Relaxed structures: I4/mcm AgAuF4(112) on R-3m TlErS2(0001)

1 cell of AgAuF4(112) on 4 of TlErS2(0001), with [11-1] along [1-100]; the film is strained by +1.9% and −0.8% in the plane and +0.0% along its normal. The learned potential PET-MAD placed the film on the substrate, for up to three pairs of terminations. DFT then relaxed up to 6 Å on each side of the interface, with the rest of the substrate held and the rest of the film rigid, and the same atoms of each slab alone.

The interface (14 Ag, 14 Au, 12 Er, 56 F, 24 S and 12 Tl atoms), relaxed in r2SCAN+rVV10:
132
Lattice="-5.9181 -3.4168 0 3.9454 -6.8336 0 0 0 60.48" pbc="T T F"
Tl -0.093 -6.885 7.515
Tl -2.065 -3.468 7.515
S -1.949 -7.952 9.443
S 1.936 -7.99 9.377
S -0.037 -4.573 9.377
S -3.921 -4.535 9.443
Er 1.985 -5.684 10.884
Er 0.013 -2.267 10.884
Er -0.017 -9.117 10.96
Er -1.99 -5.7 10.96
S 3.913 -6.847 12.43
S 1.94 -3.43 12.43
S 0.03 -6.81 12.45
S -1.943 -3.393 12.45
Tl -1.973 -7.973 14.681
Tl -3.945 -4.556 14.681
Tl 0 -4.556 14.681
Tl -1.973 -1.139 14.681
S -1.973 -5.695 16.938
S 1.973 -5.695 16.938
S -3.945 -2.278 16.938
S 0 -2.278 16.938
Er 0 -6.834 18.416
Er -1.973 -3.417 18.416
Er 1.973 -3.417 18.416
Er 0 0 18.416
S -1.973 -7.973 19.894
S -3.945 -4.556 19.894
S 0 -4.556 19.894
S -1.973 -1.139 19.894
Tl -1.973 -5.695 22.151
Tl 1.973 -5.695 22.151
Tl -3.945 -2.278 22.151
Tl 0 -2.278 22.151
S -0.032 -6.85 24.359
S -3.921 -6.802 24.42
S -5.883 -3.407 24.421
S -2.027 -3.444 24.372
Er -0.014 -4.541 25.827
Er -1.97 -1.154 25.832
Er -1.965 -7.967 25.924
Er -3.971 -4.566 25.961
S 1.938 -5.709 27.218
S 0.042 -9.076 27.396
S -1.929 -5.67 27.389
S -0.065 -2.315 27.355
Tl 0.355 -6.627 29.288
Tl -1.893 -3.398 29.287
F 2.828 -5.372 29.886
F 0.67 -3.633 30.897
F -0.68 -1.24 30.926
F -1.181 -7.705 31.514
Ag -0.935 -5.267 31.645
Au 1.029 -1.859 31.632
Ag -2.909 -1.838 31.642
Au -2.865 -8.673 31.786
F 1.366 -6.224 32.071
F -3.167 -5.862 32.363
F -4.512 -3.508 32.388
F -1.343 -3.232 32.929
F -2.647 -8.553 33.736
F 0.607 -8.252 34.058
F -0.771 -5.866 34.064
F 0.582 -2.127 34.572
Ag -3.071 -6.478 34.847
Au 0.881 -6.505 34.889
Ag -5.01 -3.115 34.867
Au -1.099 -3.092 34.875
F -2.778 -4.056 35.155
F 2.535 -7.142 35.702
F 1.156 -4.761 35.716
F -1.439 -7.85 36.134
F -0.881 -2.967 36.819
F -3.388 -6.014 37.178
F -4.824 -3.63 37.234
F 0.486 -6.823 37.766
Au -1.214 -7.715 38.078
Au -3.181 -4.294 38.07
Ag 0.758 -4.297 38.08
Ag -1.198 -0.877 38.065
F -2.91 -8.614 38.373
F -1.541 -4.964 38.906
F -2.985 -2.574 38.961
F 0.426 -2.217 39.337
F -0.989 -7.585 40.022
F 2.423 -7.215 40.381
F 0.986 -4.831 40.437
F -3.567 -4.607 40.969
Ag -1.305 -5.495 41.268
Au 2.63 -5.494 41.273
Ag -3.294 -2.081 41.282
Au 0.651 -2.082 41.281
F -1.045 -2.982 41.575
F -1.648 -9.582 42.109
F -3.092 -7.192 42.163
F 0.319 -6.835 42.54
F 0.877 -1.952 43.225
F -1.63 -4.999 43.584
F -3.066 -2.615 43.64
F 2.244 -5.808 44.171
Ag -3.401 -6.699 44.485
Au 0.544 -6.7 44.483
Ag -5.357 -3.279 44.47
Au -1.423 -3.279 44.475
F -1.152 -7.599 44.778
F 0.217 -3.949 45.311
F -1.226 -1.559 45.366
F -3.733 -4.619 45.743
F 0.769 -6.569 46.427
F -1.737 -9.617 46.787
F -3.174 -7.232 46.843
F -1.799 -3.509 47.39
Au -1.52 -7.882 47.647
Au -3.479 -4.462 47.677
Ag 0.46 -4.462 47.748
Ag -1.499 -1.04 47.745
F 0.759 -2.002 48.001
F 0.135 -8.513 48.455
F -1.256 -6.144 48.483
F 2.002 -5.859 49.008
F -3.205 -4.287 49.602
F -0.046 -4.028 50.285
F -1.401 -1.694 50.295
F -2.017 -8.166 50.642
Ag -1.658 -5.746 50.861
Ag -3.692 -2.222 50.854
Au 0.358 -2.235 50.946
Au 2.228 -5.711 50.972
F 0.542 -6.679 51.252
F -3.832 -6.225 51.595
F -5.198 -3.869 51.597
F 2.444 -5.56 52.85

The strained slab of I4/mcm AgAuF4(112) alone (14 Ag, 14 Au and 56 F atoms), relaxed in r2SCAN+rVV10:
84
Lattice="-5.9181 -3.4168 0 3.9454 -6.8336 0 0 0 38.4" pbc="T T F"
F 2.835 -5.364 7.655
F 0.609 -3.671 8.945
F -0.741 -1.324 8.937
F -1.16 -7.682 9.248
Au -2.843 -8.656 9.531
Au 0.993 -1.886 9.585
Ag -0.872 -5.324 9.674
Ag -2.915 -1.78 9.667
F 1.402 -6.206 9.855
F -3.162 -5.842 10.239
F -4.504 -3.505 10.229
F -1.382 -3.255 10.887
F -2.608 -8.532 11.487
F 0.607 -8.247 12.059
F -0.762 -5.877 12.068
F 0.562 -2.142 12.507
Ag -3.064 -6.505 12.739
Ag -5.025 -3.103 12.749
Au 0.917 -6.491 12.845
Au -1.116 -3.107 12.816
F -2.792 -4.068 13.089
F 2.592 -7.113 13.62
F 1.214 -4.735 13.635
F -1.446 -7.866 14.071
F -0.889 -2.983 14.755
F -3.395 -6.03 15.115
F -4.832 -3.646 15.171
F 0.479 -6.839 15.702
Au -1.221 -7.73 16.014
Au -3.188 -4.309 16.006
Ag 0.751 -4.313 16.016
Ag -1.205 -0.893 16.001
F 3.001 -5.213 16.309
F -1.548 -4.98 16.842
F -2.992 -2.59 16.897
F 0.419 -2.233 17.273
F -0.996 -7.6 17.958
F 2.416 -7.231 18.317
F 0.979 -4.846 18.373
F -3.574 -4.623 18.905
Ag -1.312 -5.51 19.204
Au 2.622 -5.51 19.209
Ag -3.301 -2.097 19.218
Au 0.644 -2.098 19.217
F -1.052 -2.997 19.512
F -1.656 -9.598 20.045
F -3.099 -7.208 20.1
F 0.312 -6.851 20.476
F 0.869 -1.968 21.161
F -1.637 -5.015 21.52
F -3.074 -2.631 21.576
F 2.237 -5.824 22.108
Ag -3.409 -6.715 22.421
Au 0.537 -6.715 22.419
Ag -5.365 -3.295 22.406
Au -1.43 -3.294 22.412
F -1.159 -7.615 22.714
F 0.21 -3.965 23.248
F -1.234 -1.575 23.302
F -3.741 -4.635 23.679
F 0.762 -6.585 24.364
F -1.744 -9.633 24.723
F -3.181 -7.248 24.779
F -1.807 -3.525 25.326
Au -1.527 -7.897 25.583
Au -3.486 -4.478 25.613
Ag 0.453 -4.478 25.684
Ag -1.506 -1.056 25.681
F 0.751 -2.017 25.937
F 0.128 -8.529 26.391
F -1.263 -6.16 26.42
F 1.995 -5.875 26.944
F -3.213 -4.302 27.538
F -0.054 -4.044 28.221
F -1.408 -1.71 28.231
F -2.024 -8.181 28.578
Ag -1.665 -5.762 28.797
Ag -3.7 -2.238 28.79
Au 2.22 -5.727 28.908
Au 0.351 -2.251 28.883
F 0.535 -6.695 29.188
F -3.84 -6.241 29.532
F -5.205 -3.885 29.533
F 2.437 -5.575 30.786
